Relaxed surfaces of CaNi5B2 (Immm)

Miller indices refer to the conventional cell with roughly a = 3.4 Å, b = 6.1 Å, c = 8.7 Å. A slab's termination, or an adsorbate's site, needn't be the most stable one. Unless it was free, the lattice is the bulk crystal's, which may come from another functional.

A (103) slab (8 B, 4 Ca and 20 Ni atoms), relaxed in RPBE:
32
Lattice="6.1663 0 0 -3.0832 6.8079 0 0 0 23.124" pbc="T T F"
B 3.083 1.457 7.856
Ca 0 5.269 7.922
Ni 1.912 3.039 8.216
Ni 4.254 3.039 8.216
Ni 3.083 5.342 8.204
Ni 1.243 0.733 8.382
Ni 4.923 0.733 8.382
B 0 2.406 8.835
B 3.083 4.068 9.661
Ni -1.168 3.45 10.436
Ni 1.168 3.45 10.436
Ni -1.878 5.763 10.379
Ni 1.878 5.763 10.379
Ca 3.083 1.141 10.548
Ni 0 1.205 10.488
B 0 5.126 11.137
B 3.083 6.666 11.987
Ni 0 3.779 12.636
Ca 3.083 3.843 12.576
Ni 1.168 1.534 12.688
Ni 4.998 1.534 12.688
Ni -1.205 6.029 12.745
Ni 1.205 6.029 12.745
B 3.083 0.916 13.463
B 0 2.578 14.289
Ni -1.243 4.251 14.742
Ni 1.243 4.251 14.742
Ni 1.912 1.945 14.908
Ni 4.254 1.945 14.908
Ni 0 6.45 14.92
Ca 3.083 6.523 15.202
B 3.083 3.527 15.268

A (103) slab with O added as an adsorbate (8 B, 4 Ca, 20 Ni and 1 O atoms), relaxed in RPBE with the first 17 atoms held:
33
Lattice="6.1663 0 0 -3.0832 6.8079 0 0 0 23.124" pbc="T T F"
B 3.083 1.457 6.606
Ca 0 5.269 6.672
Ni 1.912 3.039 6.966
Ni 4.254 3.039 6.966
Ni 3.083 5.342 6.954
Ni 1.243 0.733 7.132
Ni 4.923 0.733 7.132
B 0 2.406 7.585
B 3.083 4.068 8.411
Ni -1.878 5.763 9.129
Ni 1.878 5.763 9.129
Ni 0 1.205 9.238
Ni -1.168 3.45 9.186
Ni 1.168 3.45 9.186
Ca 3.083 1.141 9.298
B 0 5.126 9.887
B 3.083 6.666 10.737
Ni 1.17 1.539 11.406
Ni 5.001 1.533 11.43
Ni 0.026 3.79 11.383
Ca 3.072 3.834 11.383
Ni -1.222 6.027 11.499
Ni 1.191 6.04 11.484
B 3.079 0.967 12.183
B -0.013 2.574 13.007
Ni -1.186 4.271 13.439
Ni 1.161 4.275 13.54
Ni 1.884 1.963 13.618
Ni 4.22 2.014 13.635
Ni -0.048 6.513 13.64
Ca 3.043 6.589 14.032
B 3.167 3.593 14.342
O 2.515 4.531 15.031

A (103) slab with O added as an adsorbate (8 B, 4 Ca, 20 Ni and 1 O atoms), relaxed in RPBE with the first 17 atoms held:
33
Lattice="6.1663 0 0 -3.0832 6.8079 0 0 0 23.124" pbc="T T F"
B 3.083 1.457 6.606
Ca 0 5.269 6.672
Ni 1.912 3.039 6.966
Ni 4.254 3.039 6.966
Ni 3.083 5.342 6.954
Ni 1.243 0.733 7.132
Ni 4.923 0.733 7.132
B 0 2.406 7.585
B 3.083 4.068 8.411
Ni -1.878 5.763 9.129
Ni 1.878 5.763 9.129
Ni 0 1.205 9.238
Ni -1.168 3.45 9.186
Ni 1.168 3.45 9.186
Ca 3.083 1.141 9.298
B 0 5.126 9.887
B 3.083 6.666 10.737
Ni 1.167 1.546 11.399
Ni 4.999 1.546 11.399
Ni 0 3.818 11.413
Ca 3.083 3.836 11.37
Ni -1.209 6.042 11.494
Ni 1.209 6.042 11.494
B 3.083 0.951 12.155
B 0 2.583 13.017
Ni -1.191 4.269 13.511
Ni 1.191 4.269 13.511
Ni 1.908 1.964 13.6
Ni 4.258 1.964 13.6
Ni 0 6.505 13.63
Ca 3.083 6.651 13.985
B 3.083 3.394 14.384
O 3.083 4.58 14.967

A (121) slab with O added as an adsorbate (8 B, 4 Ca, 20 Ni and 1 O atoms), relaxed in RPBE with the first 17 atoms held:
33
Lattice="5.6333 0 0 0.1177 7.4726 0 0 0 22.9576" pbc="T T F"
Ni 4.017 5.302 6.445
Ca 4.585 2.382 6.608
B 3.398 7.227 6.701
Ni 1.799 1.25 6.834
Ni 1.751 6.219 6.932
Ni 1.86 3.739 7.03
B 0.203 5.019 7.459
Ni 5.199 7.139 7.494
Ni 2.932 0.264 8.614
B 2.208 2.336 8.563
Ni 0.464 3.649 9.013
Ni 0.615 1.165 9.06
Ca 3.482 4.879 9.083
Ni 0.784 6.073 9.222
B 4.728 0.003 9.657
Ni 3.983 2.075 9.75
Ni 1.814 2.641 10.707
B 1.069 4.706 10.816
Ni 5.103 6.107 11.2
Ca 2.413 7.323 11.34
Ni 5.332 1.059 11.438
Ni 5.188 3.537 11.419
B 3.57 2.402 11.878
Ni 2.82 4.456 11.912
Ni 0.678 5.086 12.94
B 5.688 7.127 12.99
Ni 3.944 0.941 13.392
Ni 4.084 5.964 13.419
Ni 4.094 3.413 13.598
Ca 1.209 2.296 13.955
Ni 1.901 6.878 13.951
B 2.45 4.87 14.093
O 2.579 3.851 14.963

A (121) slab with O added as an adsorbate (8 B, 4 Ca, 20 Ni and 1 O atoms), relaxed in RPBE with the first 17 atoms held:
33
Lattice="5.6333 0 0 0.1177 7.4726 0 0 0 22.9576" pbc="T T F"
Ni 4.017 5.302 6.445
Ca 4.585 2.382 6.608
B 3.398 7.227 6.701
Ni 1.799 1.25 6.834
Ni 1.751 6.219 6.932
Ni 1.86 3.739 7.03
B 0.203 5.019 7.459
Ni 5.199 7.139 7.494
Ni 2.932 0.264 8.614
B 2.208 2.336 8.563
Ni 0.464 3.649 9.013
Ni 0.615 1.165 9.06
Ca 3.482 4.879 9.083
Ni 0.784 6.073 9.222
B 4.728 0.003 9.657
Ni 3.983 2.075 9.75
Ni 1.814 2.641 10.707
B 1.071 4.718 10.78
Ni 5.109 6.113 11.221
Ni 5.19 3.547 11.365
Ca 2.425 7.317 11.403
Ni 5.309 1.071 11.478
Ni 2.861 4.458 11.82
B 3.619 2.386 11.883
Ni 0.702 5.045 12.936
B 5.679 7.155 12.976
Ni 3.974 1.012 13.506
Ni 4.168 5.943 13.535
Ni 4.03 3.515 13.583
B 2.486 4.966 13.715
Ca 1.208 2.364 13.974
Ni 1.81 6.825 14.111
O 2.589 0.824 14.731

A (121) slab (8 B, 4 Ca and 20 Ni atoms), relaxed in RPBE with the first 17 atoms held:
32
Lattice="5.6333 0 0 0.1177 7.4726 0 0 0 22.9576" pbc="T T F"
Ni 4.017 5.302 6.445
Ca 4.585 2.382 6.608
B 3.398 7.227 6.701
Ni 1.799 1.25 6.834
Ni 1.751 6.219 6.932
Ni 1.86 3.739 7.03
B 0.203 5.019 7.459
Ni 5.199 7.139 7.494
Ni 2.932 0.264 8.614
B 2.208 2.336 8.563
Ni 0.464 3.649 9.013
Ni 0.615 1.165 9.06
Ca 3.482 4.879 9.083
Ni 0.784 6.073 9.222
B 4.728 0.003 9.657
Ni 3.983 2.075 9.75
Ni 1.814 2.641 10.707
B 1.068 4.712 10.802
Ni 5.131 6.115 11.238
Ni 5.335 1.067 11.443
Ni 5.18 3.552 11.398
Ca 2.432 7.308 11.374
Ni 2.862 4.452 11.848
B 3.587 2.38 11.893
Ni 0.717 5.049 12.966
B 5.714 7.167 13
Ni 3.94 0.975 13.422
Ni 4.165 5.966 13.529
Ni 3.994 3.461 13.627
Ca 1.21 2.331 13.847
B 2.517 4.958 13.763
Ni 1.902 6.886 14.01
